Relaxed structures from a DFT study of an adlayer of EtCp on Si-terminated CoSi2(111)

They can include metastable forms and reference structures, such as a clean host or a free molecule. Learned potentials proposed many of the starting structures, and made any amorphous part.

A slab (C35Co36H45Si72), relaxed in rev-vdW-DF2 with the first 54 atoms held:
188
Lattice="11.3475 0 0 -5.6737 9.8272 0 0 0 32.5" pbc="T T F"
Si 0 2.184 6
Si 3.783 2.184 6
Si 7.565 2.184 6
Si -1.891 5.46 6
Si 1.891 5.46 6
Si 5.674 5.46 6
Si -3.782 8.735 6
Si 0 8.735 6
Si 3.783 8.735 6
Co 1.891 1.092 6.772
Co 5.674 1.092 6.772
Co 9.456 1.092 6.772
Co 0 4.368 6.772
Co 3.783 4.368 6.772
Co 7.565 4.368 6.772
Co -1.891 7.643 6.772
Co 1.891 7.643 6.772
Co 5.674 7.643 6.772
Si 0 0 7.544
Si 3.783 0 7.544
Si 7.565 0 7.544
Si -1.891 3.276 7.544
Si 1.891 3.276 7.544
Si 5.674 3.276 7.544
Si -3.783 6.552 7.544
Si 0 6.552 7.544
Si 3.783 6.552 7.544
Si 1.891 1.092 9.088
Si 5.674 1.092 9.088
Si 9.456 1.092 9.088
Si 0 4.368 9.088
Si 3.783 4.368 9.088
Si 7.565 4.368 9.088
Si -1.891 7.643 9.088
Si 1.891 7.643 9.088
Si 5.674 7.643 9.088
Co 0 0 9.861
Co 3.783 0 9.861
Co 7.565 0 9.861
Co -1.891 3.276 9.861
Co 1.891 3.276 9.861
Co 5.674 3.276 9.861
Co -3.783 6.552 9.861
Co 0 6.552 9.861
Co 3.783 6.552 9.861
Si 0 2.184 10.633
Si 3.783 2.184 10.633
Si 7.565 2.184 10.633
Si -1.891 5.46 10.633
Si 1.891 5.46 10.633
Si 5.674 5.46 10.633
Si -3.782 8.735 10.633
Si 0 8.735 10.633
Si 3.783 8.735 10.633
Si 1.857 3.254 12.142
Si 5.686 3.297 12.131
Si 0.007 6.517 12.141
Si -1.943 9.784 12.133
Si 1.922 9.819 12.132
Si 9.442 3.257 12.155
Si 3.794 6.525 12.155
Si 7.547 6.525 12.161
Si 5.664 9.807 12.161
Co -1.904 5.449 12.945
Co -0.022 8.691 12.934
Co -0.032 2.151 13.049
Co 3.728 2.163 12.957
Co 7.549 2.19 13.018
Co 1.873 5.418 13.026
Co 3.762 8.714 13.04
Co 5.671 5.419 13.089
Co -3.819 8.698 13.054
Si 5.63 1.064 13.344
Si 1.885 7.611 13.526
Si 1.877 1.074 13.597
Si 9.438 1.078 13.605
Si 3.772 4.345 13.559
Si -0.031 4.353 13.559
Si -1.895 7.623 13.576
Si 5.652 7.619 13.59
Si 7.609 4.385 13.671
Si 0.616 9.082 15.147
Si 4.401 2.501 15.195
Co 6.369 1.462 15.319
Si 0.657 2.511 15.334
Si 8.226 2.575 15.343
Si -1.386 5.755 15.255
Si 2.553 5.779 15.301
Si -3.153 9.108 15.337
Si 6.29 5.801 15.393
Si 4.422 9.1 15.355
Co 2.564 1.444 15.736
Co 0.625 4.74 15.677
Co 4.435 4.672 15.703
Co -1.241 8.01 15.731
Co 2.519 7.993 15.653
Co 6.335 7.995 15.692
Co 10.087 1.464 15.754
Co 8.107 4.683 16.048
Si 0.605 6.894 16.455
Si 4.58 0.422 16.556
Si 8.048 0.357 16.581
Si 4.406 6.94 16.649
Si 0.647 0.379 16.711
Si 6.198 3.372 16.667
Si -1.175 3.643 16.674
Si 2.53 3.63 16.713
Si -3.102 6.971 16.669
C 5.565 0.908 18.149
C 8.268 4.796 18.068
C 7.009 0.314 18.283
C 5.812 2.428 18.409
H 3.254 6.041 18.427
H 5.23 9.101 18.448
H 1.067 3.089 18.474
C -1.766 4.127 18.466
C -2.974 6.261 18.471
H 1.304 9.073 18.549
C 0.351 0.045 18.596
C 2.115 3.438 18.627
H 7.417 4.314 18.551
C 4.128 6.713 18.555
H 5.691 5.097 18.711
H 4.904 2.927 18.774
H 2.982 1.37 18.948
H -3.546 8.504 18.92
H 9.426 3.2 19.035
H 7.501 6.614 19.038
H 5.026 0.555 19.053
C -1.03 5.184 19.194
C 5.215 5.942 19.196
C -1.686 6.369 19.208
H -1.242 8.435 19.16
H 10.296 1.667 19.334
C 7.554 1.178 19.363
C 2.832 2.363 19.36
H 1.686 5.542 19.418
C -4.217 9.234 19.352
C 6.866 2.337 19.488
H 2.955 8.444 19.484
C -0.198 1.038 19.56
C 2.123 4.566 19.604
C 3.772 7.735 19.588
H -0.09 4.992 19.701
C -1.287 7.623 19.91
H 8.374 0.863 20.008
H 0.877 7.362 20.041
C 5.465 6.452 20.427
C 3.169 2.8 20.599
H 6.169 4.042 20.555
H -2.111 7.909 20.589
C -4.182 9.744 20.607
C 6.959 3.287 20.655
H 7.92 3.835 20.663
C 4.536 7.534 20.704
C 0.017 7.569 20.695
C 0.453 0.929 20.753
C 2.728 4.179 20.764
H 6.223 6.111 21.135
H 0.205 8.534 21.191
H -0.402 3.605 21.297
H 3.679 2.213 21.366
H -3.472 9.482 21.395
H 9.603 2.468 21.529
H -0.01 6.786 21.471
H 9.115 0.179 21.686
H 2.589 6.027 21.805
C -0.785 2.805 21.946
C 0.211 1.657 22.038
H 5.812 2.051 22.04
C 6.775 2.58 22.007
C 2.928 4.999 22.003
C 4.458 8.134 22.075
H 2.345 8.661 22.067
H 7.565 1.84 22.193
H 4.012 5.064 22.206
H 5.424 8.612 22.309
C 3.318 9.113 22.311
H 1.18 2.033 22.407
H -0.125 0.932 22.802
H 6.796 3.312 22.83
H 4.375 7.298 22.794
H -0.991 3.237 22.937
H 1.142 4.432 23.13
C 2.233 4.462 23.259
H 3.286 9.44 23.361
H 2.574 3.446 23.509
H 2.455 5.107 24.123

A slab (C35Co36H45Si72), relaxed in rev-vdW-DF2 with the first 54 atoms held:
188
Lattice="11.3475 0 0 -5.6737 9.8272 0 0 0 32.5" pbc="T T F"
Si 0 2.184 6
Si 3.783 2.184 6
Si 7.565 2.184 6
Si -1.891 5.46 6
Si 1.891 5.46 6
Si 5.674 5.46 6
Si -3.782 8.735 6
Si 0 8.735 6
Si 3.783 8.735 6
Co 1.891 1.092 6.772
Co 5.674 1.092 6.772
Co 9.456 1.092 6.772
Co 0 4.368 6.772
Co 3.783 4.368 6.772
Co 7.565 4.368 6.772
Co -1.891 7.643 6.772
Co 1.891 7.643 6.772
Co 5.674 7.643 6.772
Si 0 0 7.544
Si 3.783 0 7.544
Si 7.565 0 7.544
Si -1.891 3.276 7.544
Si 1.891 3.276 7.544
Si 5.674 3.276 7.544
Si -3.783 6.552 7.544
Si 0 6.552 7.544
Si 3.783 6.552 7.544
Si 1.891 1.092 9.088
Si 5.674 1.092 9.088
Si 9.456 1.092 9.088
Si 0 4.368 9.088
Si 3.783 4.368 9.088
Si 7.565 4.368 9.088
Si -1.891 7.643 9.088
Si 1.891 7.643 9.088
Si 5.674 7.643 9.088
Co 0 0 9.861
Co 3.783 0 9.861
Co 7.565 0 9.861
Co -1.891 3.276 9.861
Co 1.891 3.276 9.861
Co 5.674 3.276 9.861
Co -3.783 6.552 9.861
Co 0 6.552 9.861
Co 3.783 6.552 9.861
Si 0 2.184 10.633
Si 3.783 2.184 10.633
Si 7.565 2.184 10.633
Si -1.891 5.46 10.633
Si 1.891 5.46 10.633
Si 5.674 5.46 10.633
Si -3.782 8.735 10.633
Si 0 8.735 10.633
Si 3.783 8.735 10.633
Si -1.865 3.287 12.172
Si 1.924 3.268 12.175
Si 5.688 3.288 12.182
Si 3.802 6.541 12.174
Si -3.757 6.55 12.188
Si 0.02 6.558 12.178
Si -5.642 9.798 12.178
Si -1.872 9.802 12.18
Si 1.914 9.801 12.182
Co 0.038 2.169 12.906
Co 3.797 2.166 12.936
Co 7.582 2.18 12.945
Co 1.911 5.455 12.921
Co -1.866 5.477 12.971
Co 5.689 5.491 12.985
Co -3.763 8.716 12.966
Co 0.016 8.727 12.996
Co 3.827 8.703 12.981
Si 9.475 1.088 13.594
Si 0.019 4.366 13.644
Si 7.578 4.37 13.642
Si 1.911 1.094 13.711
Si 5.681 1.089 13.658
Si 3.791 4.361 13.681
Si 1.902 7.623 13.679
Si -1.86 7.642 13.774
Si 5.689 7.641 13.805
Si -0.062 2.217 15.182
Si 1.862 5.452 15.241
Si -3.748 8.758 15.211
Si 3.766 2.168 15.253
Si 7.573 2.202 15.305
Si -1.832 5.458 15.318
Si 5.578 5.472 15.313
Si 3.737 8.669 15.301
Si 0.005 8.681 15.376
Co 9.442 1.061 15.839
Co 5.676 1.091 15.916
Co -0.005 4.322 15.921
Co 7.532 4.408 15.89
Co 3.72 4.347 15.987
Co 1.891 7.574 15.955
Co 1.839 1.103 16.06
Co -1.932 7.661 16.151
Co 5.697 7.685 16.269
Si 11.287 0.078 16.441
Si 7.584 6.498 16.52
Si 1.859 3.296 16.571
Si 3.836 0.072 16.731
Si 5.705 3.262 16.704
Si 7.558 0.016 16.759
Si 9.4 3.267 16.767
Si 3.757 6.526 16.826
Si 0.01 6.465 16.897
C 1.316 0.194 17.996
C 3.441 4.171 18.038
C 6.852 7.554 18.087
C -2.99 7.942 18.055
C 6.038 8.784 18.064
C -2.934 9.485 18.293
C 4.739 3.452 18.424
H 8.015 2.415 18.451
H 0.86 8.698 18.478
H 2.601 3.68 18.593
C 3.574 5.608 18.578
H 1.001 0.982 18.694
H 4.56 2.411 18.729
C 8.964 2.959 18.656
H -1.288 5.67 18.679
C 1.622 9.491 18.666
C -0.269 6.081 18.839
H 6.545 6.791 18.812
H -2.44 7.379 18.815
H 5.196 8.853 18.762
H 2.636 5.994 19.002
H 10.195 1.107 19.057
H 0.667 4.038 19.091
H 3.304 8.037 19.092
H 5.879 1.304 19.346
C 9.876 2.08 19.42
H 8.046 4.921 19.361
C 5.317 4.311 19.48
C 0.555 5.041 19.498
C 2.701 8.86 19.46
C 6.708 0.655 19.605
C 8.697 4.081 19.595
C 4.675 5.503 19.589
C 3.14 0.11 19.706
H -0.788 8.13 19.714
H 2.971 1.204 19.756
C -0.278 7.183 19.834
H -1.453 9.807 19.869
H 6.153 3.989 20.1
H 5.173 7.499 20.257
C -1.248 2.596 20.662
C 1.005 5.487 20.711
C 4.893 6.517 20.676
H -4.399 9.367 20.71
C 2.697 9.385 20.713
C 7.329 0.57 20.818
C -1.981 3.855 20.76
C -3.311 9.251 20.833
C 0.479 6.83 20.909
H -3.084 8.174 20.878
H 2.914 4.657 21.207
H 3.914 6.702 21.157
H 6.92 5.97 21.297
H 5.118 2.235 21.435
H 0.632 1.988 21.5
H 3.346 9.087 21.54
H -1.978 4.516 21.628
H 10.67 0.853 21.741
C -0.443 1.932 21.748
C 1.909 4.748 21.661
C 5.919 6.114 21.733
H 1.556 3.711 21.767
H 0.667 7.46 21.778
H -3.041 9.686 21.808
C 7.014 1.342 22.069
H 7.578 2.292 22.055
H 5.633 5.172 22.226
H 4.945 0.706 22.326
C 5.525 1.639 22.266
H 6.003 6.892 22.506
H 7.395 0.778 22.939
C 2.044 5.381 23.046
H 2.485 6.389 22.988
H 5.357 2.208 23.193
C -0.668 2.493 23.152
H -0.399 3.557 23.21
H 9.625 2.4 23.453
H 1.067 5.478 23.543
H 2.692 4.771 23.692
H -0.059 1.953 23.892

A slab (C35Co36H45Si72), relaxed in rev-vdW-DF2 with the first 54 atoms held:
188
Lattice="11.3475 0 0 -5.6737 9.8272 0 0 0 32.5" pbc="T T F"
Si 0 2.184 6
Si 3.783 2.184 6
Si 7.565 2.184 6
Si -1.891 5.46 6
Si 1.891 5.46 6
Si 5.674 5.46 6
Si -3.782 8.735 6
Si 0 8.735 6
Si 3.783 8.735 6
Co 1.891 1.092 6.772
Co 5.674 1.092 6.772
Co 9.456 1.092 6.772
Co 0 4.368 6.772
Co 3.783 4.368 6.772
Co 7.565 4.368 6.772
Co -1.891 7.643 6.772
Co 1.891 7.643 6.772
Co 5.674 7.643 6.772
Si 0 0 7.544
Si 3.783 0 7.544
Si 7.565 0 7.544
Si -1.891 3.276 7.544
Si 1.891 3.276 7.544
Si 5.674 3.276 7.544
Si -3.783 6.552 7.544
Si 0 6.552 7.544
Si 3.783 6.552 7.544
Si 1.891 1.092 9.088
Si 5.674 1.092 9.088
Si 9.456 1.092 9.088
Si 0 4.368 9.088
Si 3.783 4.368 9.088
Si 7.565 4.368 9.088
Si -1.891 7.643 9.088
Si 1.891 7.643 9.088
Si 5.674 7.643 9.088
Co 0 0 9.861
Co 3.783 0 9.861
Co 7.565 0 9.861
Co -1.891 3.276 9.861
Co 1.891 3.276 9.861
Co 5.674 3.276 9.861
Co -3.783 6.552 9.861
Co 0 6.552 9.861
Co 3.783 6.552 9.861
Si 0 2.184 10.633
Si 3.783 2.184 10.633
Si 7.565 2.184 10.633
Si -1.891 5.46 10.633
Si 1.891 5.46 10.633
Si 5.674 5.46 10.633
Si -3.782 8.735 10.633
Si 0 8.735 10.633
Si 3.783 8.735 10.633
Si 1.857 3.252 12.142
Si 5.688 3.296 12.129
Si 0.008 6.52 12.14
Si -1.942 9.783 12.133
Si 1.923 9.82 12.132
Si 9.445 3.258 12.156
Si 3.795 6.526 12.154
Si 7.548 6.525 12.161
Si 5.665 9.807 12.161
Co 3.728 2.16 12.948
Co -0.021 8.694 12.941
Co 7.551 2.194 13.018
Co 1.873 5.42 13.024
Co -1.902 5.452 12.95
Co 3.764 8.714 13.039
Co -0.03 2.148 13.051
Co 5.671 5.417 13.086
Co -3.819 8.697 13.055
Si 5.631 1.068 13.345
Si 3.771 4.338 13.547
Si 1.885 7.614 13.529
Si 1.882 1.074 13.605
Si 9.437 1.078 13.604
Si -0.029 4.351 13.554
Si -1.894 7.628 13.576
Si 5.654 7.617 13.59
Si 7.609 4.386 13.668
Si 4.39 2.49 15.193
Si 0.622 9.101 15.154
Co 6.372 1.481 15.317
Si 0.66 2.5 15.342
Si 8.231 2.587 15.345
Si -1.363 5.771 15.255
Si 2.558 5.778 15.289
Si -3.158 9.105 15.338
Si 6.297 5.789 15.392
Si 4.421 9.097 15.353
Co 0.641 4.734 15.665
Co 4.437 4.659 15.683
Co -1.233 8.026 15.725
Co 2.515 7.996 15.658
Co 6.332 7.985 15.698
Co 2.556 1.433 15.756
Co 10.086 1.458 15.752
Co 8.137 4.708 16.044
Si 0.611 6.892 16.442
Si 4.594 0.443 16.57
Si 8.05 0.373 16.59
Si -1.166 3.633 16.64
Si 4.406 6.919 16.609
Si 0.631 0.357 16.739
Si 6.205 3.404 16.659
Si 2.534 3.622 16.731
Si -3.097 6.984 16.68
C 8.345 4.838 18.069
C 5.571 0.978 18.157
C 7.008 0.378 18.291
H 3.397 5.756 18.3
C 5.829 2.5 18.411
C -1.676 4.171 18.425
H 1.07 3.158 18.534
H 7.497 4.337 18.537
C -2.895 6.298 18.489
C 4.085 6.608 18.478
H 5.114 9.116 18.451
C 0.262 0.025 18.628
H 1.269 9.143 18.563
C 2.152 3.376 18.675
H 2.809 1.21 18.752
H 4.929 3.011 18.78
H 5.918 5.36 18.906
C -0.875 5.256 19.032
H 5.033 0.631 19.062
H -1.804 3.288 19.066
C -1.545 6.43 19.1
H -3.728 6.631 19.123
H 2.484 8.065 19.141
H -3.717 8.411 19.071
H 10.256 1.724 19.265
C 2.791 2.169 19.26
C 5.231 6.116 19.271
H -1.472 8.557 19.323
C 7.564 1.235 19.374
H 0.125 5.104 19.43
C 3.417 7.571 19.385
C -4.368 9.186 19.449
C -0.279 1.067 19.547
C 6.888 2.403 19.491
H 1.993 5.43 19.718
H 0.032 7.721 19.747
C 2.34 4.399 19.752
C -1.068 7.656 19.812
H 8.378 0.908 20.023
C 3.274 2.451 20.495
C 5.227 6.726 20.486
H 7.924 3.969 20.597
H 6.165 4.074 20.607
C 4.071 7.607 20.583
C 7.002 3.361 20.653
C -4.368 9.722 20.694
C 0.319 0.962 20.769
C 2.998 3.846 20.812
H 3.782 1.746 21.156
H 1.655 8.976 21.22
H -1.584 2.968 21.334
H 0.007 3.757 21.254
H 5.949 6.572 21.291
C -1.481 7.633 21.293
H -2.567 7.488 21.398
H -3.712 9.444 21.52
H -0.981 6.804 21.816
C 3.663 8.348 21.824
H -1.208 8.574 21.795
H 4.08 9.368 21.788
C -0.62 3.078 21.85
C 0.073 1.733 22.031
C 6.966 2.646 22.012
C 2.148 8.428 22.036
H 7.803 1.942 22.121
H 6.033 2.073 22.126
C 3.389 4.519 22.095
H 3.065 5.569 22.06
H 1.699 7.424 22.083
H 4.492 4.541 22.161
H 1.043 1.88 22.533
H -0.514 1.102 22.729
H 4.136 7.865 22.697
H 7.029 3.374 22.835
H -0.819 3.557 22.821
H 1.909 8.953 22.974
H 3.141 2.793 23.422
H 1.744 3.893 23.39
C 2.842 3.85 23.361
H 3.224 4.356 24.26

A slab (C42Co36H54Si72), relaxed in rev-vdW-DF2 with the first 54 atoms held:
204
Lattice="11.3475 0 0 -5.6737 9.8272 0 0 0 32.5" pbc="T T F"
Si 0 2.184 6
Si 3.783 2.184 6
Si 7.565 2.184 6
Si -1.891 5.46 6
Si 1.891 5.46 6
Si 5.674 5.46 6
Si -3.782 8.735 6
Si 0 8.735 6
Si 3.783 8.735 6
Co 1.891 1.092 6.772
Co 5.674 1.092 6.772
Co 9.456 1.092 6.772
Co 0 4.368 6.772
Co 3.783 4.368 6.772
Co 7.565 4.368 6.772
Co -1.891 7.643 6.772
Co 1.891 7.643 6.772
Co 5.674 7.643 6.772
Si 0 0 7.544
Si 3.783 0 7.544
Si 7.565 0 7.544
Si -1.891 3.276 7.544
Si 1.891 3.276 7.544
Si 5.674 3.276 7.544
Si -3.783 6.552 7.544
Si 0 6.552 7.544
Si 3.783 6.552 7.544
Si 1.891 1.092 9.088
Si 5.674 1.092 9.088
Si 9.456 1.092 9.088
Si 0 4.368 9.088
Si 3.783 4.368 9.088
Si 7.565 4.368 9.088
Si -1.891 7.643 9.088
Si 1.891 7.643 9.088
Si 5.674 7.643 9.088
Co 0 0 9.861
Co 3.783 0 9.861
Co 7.565 0 9.861
Co -1.891 3.276 9.861
Co 1.891 3.276 9.861
Co 5.674 3.276 9.861
Co -3.783 6.552 9.861
Co 0 6.552 9.861
Co 3.783 6.552 9.861
Si 0 2.184 10.633
Si 3.783 2.184 10.633
Si 7.565 2.184 10.633
Si -1.891 5.46 10.633
Si 1.891 5.46 10.633
Si 5.674 5.46 10.633
Si -3.782 8.735 10.633
Si 0 8.735 10.633
Si 3.783 8.735 10.633
Si 1.871 3.257 12.141
Si 5.657 3.261 12.135
Si 9.447 3.283 12.147
Si -0.029 6.524 12.139
Si 3.779 6.539 12.139
Si 1.909 9.811 12.118
Si 7.563 6.545 12.155
Si -5.652 9.794 12.16
Si -1.925 9.782 12.152
Co -0.007 8.699 12.884
Co 3.743 2.15 13
Co 7.521 2.146 12.993
Co -0.019 2.165 13.038
Co 1.853 5.441 13.017
Co 5.642 5.429 13.044
Co 3.775 8.718 13.039
Co -1.93 5.483 13.082
Co -3.763 8.673 13.141
Si 5.645 1.033 13.485
Si 9.449 1.085 13.521
Si 3.75 4.354 13.536
Si 1.875 7.642 13.503
Si 1.881 1.056 13.593
Si 7.549 4.342 13.562
Si -0.025 4.369 13.553
Si 5.66 7.619 13.584
Si -1.786 7.697 13.77
Si 8.169 2.478 15.197
Si 4.39 2.552 15.192
Si 2.604 5.898 15.243
Si 0.444 8.914 15.152
Si 0.732 2.616 15.264
Si -1.298 5.829 15.317
Si 6.302 5.783 15.295
Si 4.482 9.153 15.276
Si -3.21 9.048 15.411
Co 10.165 1.561 15.622
Co 0.7 4.849 15.631
Co 2.54 8.128 15.616
Co 6.318 1.314 15.654
Co 2.574 1.445 15.729
Co 4.423 4.741 15.673
Co 6.29 7.965 15.729
Co 8.215 4.605 15.776
Co -1.337 7.93 16.278
Si 4.403 0.341 16.423
Si 8.347 0.447 16.567
Si 6.181 3.506 16.555
Si -1.062 3.693 16.614
Si 0.848 6.962 16.637
Si 0.595 0.5 16.676
Si 2.513 3.743 16.668
Si -3.328 6.752 16.742
Si 4.372 7.031 16.706
C 6.112 1.043 17.664
C 8.272 4.245 17.767
H -1.336 5.986 17.923
H 5.383 0.32 18.145
H 7.579 3.486 18.129
C -0.88 6.946 18.08
C 5.813 2.423 18.223
C 7.474 0.602 18.275
H 4.734 2.534 18.361
C -1.762 3.759 18.397
C 7.898 5.561 18.413
H 2.58 2.32 18.465
H 4.684 5.721 18.507
H 6.028 9.005 18.466
C 0.512 0.281 18.603
C 2.408 3.417 18.602
H 6.813 5.574 18.587
C 0.524 6.885 18.578
H 1.785 9.376 18.598
H 9.54 2.686 18.667
C 4.521 6.811 18.671
C -1.507 8.073 18.671
H -2.58 8.234 18.713
H 2.756 0.362 18.902
H 0.863 5.882 18.883
H 6.704 7.44 18.941
H 0.25 2.991 19.127
H 4.472 4.108 19.258
H 9.756 0.314 19.431
C 1.775 0.391 19.366
C 5.737 7.283 19.397
C 7.58 1.51 19.452
C 6.626 2.469 19.493
C 1.187 3.424 19.453
C 3.46 3.869 19.541
C 10.803 0.516 19.635
C -1.686 4.594 19.621
H 2.506 6.393 19.615
C 0.588 7.957 19.568
C -0.598 8.651 19.634
C -2.641 5.552 19.69
C 3.485 6.825 19.751
H 4.535 0.851 20.16
H 8.307 1.361 20.245
H 1.446 8.133 20.211
H 6.258 4.434 20.276
H -0.979 4.399 20.418
C 6.326 3.391 20.638
H -3.099 7.445 20.586
C -1.009 9.689 20.637
C 1.482 0.574 20.68
C 1.526 3.711 20.75
C 5.453 7.435 20.711
C 2.944 3.992 20.787
C 0.048 0.58 20.87
C -2.917 6.401 20.891
H 5.304 3.149 20.974
C 4.064 7.121 20.954
H -2.013 9.401 20.975
H 7.465 6.069 21.307
H 2.192 0.714 21.495
H 6.157 7.733 21.484
H 6.594 0.226 21.597
H 8.295 3.486 21.581
H -0.876 6.649 21.613
H 3.502 4.282 21.675
H 3.182 9.594 21.723
H -0.183 2.998 21.816
H 1.574 6.244 21.843
C 5.553 0.006 21.866
C 7.241 3.332 21.854
C 0.665 3.68 21.982
C -1.869 6.373 21.997
H 0.221 4.674 22.149
H 8.953 1.488 22.167
C 10.842 0.454 22.264
C 9.332 0.489 22.402
H 7.145 2.372 22.375
C 3.572 6.929 22.362
H 1.644 7.911 22.437
H 5.189 0.833 22.496
H -1.798 5.378 22.461
H -0.141 8.918 22.473
H 6.96 4.12 22.57
C 2.066 6.908 22.566
H 4.009 5.977 22.727
H 5.554 9.331 22.678
H -2.138 7.087 22.792
H -0.061 1.226 22.91
H 4.022 7.699 23.01
H 1.943 2.334 23.152
C 1.418 3.295 23.26
H 9.017 0.248 23.429
H 2.171 4.053 23.523
H 1.804 6.565 23.579
H 0.725 3.213 24.111

A slab (C42Co36H54Si72), relaxed in rev-vdW-DF2 with the first 54 atoms held:
204
Lattice="11.3475 0 0 -5.6737 9.8272 0 0 0 32.5" pbc="T T F"
Si 0 2.184 6
Si 3.783 2.184 6
Si 7.565 2.184 6
Si -1.891 5.46 6
Si 1.891 5.46 6
Si 5.674 5.46 6
Si -3.782 8.735 6
Si 0 8.735 6
Si 3.783 8.735 6
Co 1.891 1.092 6.772
Co 5.674 1.092 6.772
Co 9.456 1.092 6.772
Co 0 4.368 6.772
Co 3.783 4.368 6.772
Co 7.565 4.368 6.772
Co -1.891 7.643 6.772
Co 1.891 7.643 6.772
Co 5.674 7.643 6.772
Si 0 0 7.544
Si 3.783 0 7.544
Si 7.565 0 7.544
Si -1.891 3.276 7.544
Si 1.891 3.276 7.544
Si 5.674 3.276 7.544
Si -3.783 6.552 7.544
Si 0 6.552 7.544
Si 3.783 6.552 7.544
Si 1.891 1.092 9.088
Si 5.674 1.092 9.088
Si 9.456 1.092 9.088
Si 0 4.368 9.088
Si 3.783 4.368 9.088
Si 7.565 4.368 9.088
Si -1.891 7.643 9.088
Si 1.891 7.643 9.088
Si 5.674 7.643 9.088
Co 0 0 9.861
Co 3.783 0 9.861
Co 7.565 0 9.861
Co -1.891 3.276 9.861
Co 1.891 3.276 9.861
Co 5.674 3.276 9.861
Co -3.783 6.552 9.861
Co 0 6.552 9.861
Co 3.783 6.552 9.861
Si 0 2.184 10.633
Si 3.783 2.184 10.633
Si 7.565 2.184 10.633
Si -1.891 5.46 10.633
Si 1.891 5.46 10.633
Si 5.674 5.46 10.633
Si -3.782 8.735 10.633
Si 0 8.735 10.633
Si 3.783 8.735 10.633
Si 9.451 3.25 12.13
Si 1.892 3.259 12.148
Si -0.005 6.525 12.13
Si 3.783 6.535 12.148
Si 1.886 9.801 12.13
Si 5.674 9.81 12.148
Si 5.654 3.252 12.151
Si 7.545 6.528 12.151
Si -1.911 9.804 12.151
Co 7.529 2.137 12.955
Co -0.018 2.176 13.041
Co -1.927 5.412 12.954
Co 1.873 5.452 13.041
Co -0.037 8.688 12.955
Co 3.764 8.727 13.041
Co 3.756 2.149 13.055
Co 5.648 5.425 13.056
Co -3.809 8.7 13.055
Si 9.448 1.095 13.532
Si -0.009 4.371 13.532
Si 1.883 7.647 13.532
Si 1.869 1.07 13.575
Si 5.67 1.051 13.574
Si 3.761 4.345 13.575
Si 7.561 4.327 13.575
Si -1.896 7.602 13.574
Si 5.652 7.621 13.576
Si 8.095 2.436 15.203
Si -1.361 5.712 15.203
Si 0.53 8.987 15.202
Si 4.42 2.506 15.291
Si 0.738 2.644 15.279
Si 6.311 5.781 15.291
Si 2.63 5.919 15.278
Si -3.145 9.058 15.291
Si 4.521 9.195 15.279
Co 10.156 1.609 15.632
Co 0.7 4.885 15.631
Co 2.591 8.16 15.631
Co 2.554 1.449 15.697
Co 4.445 4.724 15.697
Co 6.336 8 15.697
Co 6.288 1.271 15.835
Co 8.179 4.547 15.836
Co -1.278 7.823 15.835
Si 4.282 0.225 16.66
Si 0.644 0.506 16.677
Si 8.406 0.463 16.65
Si 6.173 3.5 16.662
Si -1.05 3.739 16.651
Si 2.536 3.782 16.677
Si -3.283 6.777 16.662
Si 0.841 7.015 16.65
Si 4.426 7.057 16.677
C 6.446 1.042 17.821
C 8.337 4.319 17.822
C -1.121 7.596 17.821
H 5.793 0.27 18.218
H 7.685 3.547 18.221
H -1.774 6.824 18.22
C 7.793 0.673 18.446
C 6.014 2.38 18.37
C -1.664 3.951 18.447
C 7.904 5.658 18.37
C 0.225 7.227 18.445
C -1.553 8.934 18.369
H 4.928 2.372 18.54
H 2.6 2.459 18.514
H 6.818 5.649 18.539
H 4.489 5.733 18.514
H -2.639 8.926 18.539
H -4.962 9.009 18.515
C 0.626 0.289 18.619
C 2.517 3.567 18.619
C 4.405 6.841 18.619
H -1.665 2.909 18.828
H 0.223 6.184 18.825
H 2.117 9.457 18.826
H 9.81 0.057 19.206
H 2.773 0.795 19.212
H 0.354 3.339 19.206
H 4.665 4.067 19.212
H 2.241 6.612 19.203
H 6.552 7.343 19.214
C 10.783 0.438 19.493
C 1.743 0.692 19.515
C 1.327 3.717 19.493
C 3.635 3.966 19.515
C 3.213 6.991 19.492
C 5.521 7.241 19.516
C 7.882 1.63 19.577
C 6.86 2.524 19.613
C -1.576 4.91 19.578
C -2.598 5.803 19.613
C 0.314 8.184 19.577
C -0.707 9.078 19.613
H 4.539 1.212 20.385
H 8.62 1.538 20.367
H 6.434 4.486 20.386
H -0.837 4.819 20.368
H -3.027 7.764 20.386
H 1.052 8.092 20.367
C 4.654 0.176 20.752
C -0.18 0.777 20.761
C 1.26 0.947 20.757
C 6.549 3.449 20.752
C 1.712 4.055 20.761
C 3.152 4.221 20.757
C -2.911 6.727 20.752
C 3.598 7.329 20.76
C 5.038 7.496 20.757
H 5.546 3.178 21.127
H 7.433 6.455 21.126
H -2.023 9.731 21.126
H 6.651 0.409 21.592
H 1.863 1.25 21.611
H 8.547 3.681 21.591
H 3.756 4.522 21.613
H -0.915 6.962 21.594
H 5.641 7.798 21.613
C 5.635 0.149 21.92
H 9.457 0.156 21.878
H 0.001 3.433 21.877
C 7.531 3.424 21.92
C -1.931 6.702 21.921
H 1.887 6.707 21.875
C 10.315 0.836 22.001
C 0.859 4.113 22.001
C 2.744 7.388 21.999
H 9.88 1.845 22.118
H 0.424 5.122 22.12
H 2.308 8.397 22.115
H 7.562 2.433 22.397
H -1.899 5.711 22.397
H -0.007 8.985 22.395
H 5.33 0.878 22.688
H 7.227 4.154 22.686
H -2.237 7.43 22.689
H 2.125 2.803 23.219
H 4.013 6.083 23.218
H 5.907 9.354 23.22
C -0.285 0.495 23.294
C 1.606 3.771 23.294
C 3.49 7.049 23.293
H 0.472 1.253 23.532
H 2.363 4.529 23.534
H 4.245 7.809 23.534
H 10.366 0.446 24.144
H 0.909 3.719 24.143
H 2.792 6.995 24.142
